Relaxed point defects in HfSe2 (P-3m1)

Each is one defect in a periodic cell, named by the atoms that it adds and removes. Nearby atoms may have rearranged, and its site needn't be the most stable one. Unless it was free, the lattice is the bulk crystal's, which may come from another functional.

Hf in place of one Se atom (Hf19Se35, charge +1, atomic moments summing to 0.6 μB), relaxed in HSE06:
54
Lattice="11.2552 0 0 5.6276 9.7473 0 0 0 12.414" pbc="T T T"
Hf 3.783 0.033 0.02
Hf 11.288 6.538 0.033
Hf 5.748 3.322 0.059
Hf 3.862 6.603 0.072
Hf 7.558 6.554 0.058
Se 9.452 5.354 1.501
Se 11.336 8.73 1.534
Se 7.477 8.783 1.505
Se 3.776 2.212 1.57
Se 7.651 2.197 1.595
Se 13.172 5.438 1.571
Se 5.704 5.475 1.624
Se 15.092 8.811 1.598
Hf 10.089 1.523 2.192
Se 1.81 1.063 4.621
Se 5.633 1.06 4.645
Se 11.225 4.244 4.603
Se 9.351 7.549 4.61
Se 13.124 7.566 4.643
Se 9.352 1.025 4.713
Se 3.738 4.306 4.651
Se 7.504 4.295 4.656
Se 5.619 7.574 4.669
Hf 11.24 6.468 6.122
Hf 9.359 9.726 6.132
Hf 1.878 3.228 6.207
Hf 5.616 3.232 6.2
Hf 3.741 6.469 6.192
Hf 7.487 6.464 6.179
Hf 9.366 3.273 6.258
Hf 5.657 9.691 6.288
Hf 13.046 9.69 6.262
Se 3.732 2.115 7.72
Se 7.486 2.131 7.748
Se 5.615 5.39 7.74
Se 9.384 5.417 7.744
Se 13.09 5.394 7.712
Se 11.191 8.6 7.724
Se 11.244 2.147 7.756
Se 7.536 8.625 7.751
Se 14.981 8.644 7.751
Se 9.378 1.097 10.705
Se 7.459 4.408 10.843
Se 5.658 7.534 10.844
Se 1.969 1.199 10.868
Se 5.673 1.176 10.898
Se 3.866 4.418 10.904
Se 11.388 4.384 10.865
Se 9.428 7.62 10.882
Se 13.22 7.597 10.901
Hf 0.034 0.049 12.189
Hf 9.427 3.287 12.177
Hf 7.532 0.03 12.313
Hf 2.073 3.384 12.381
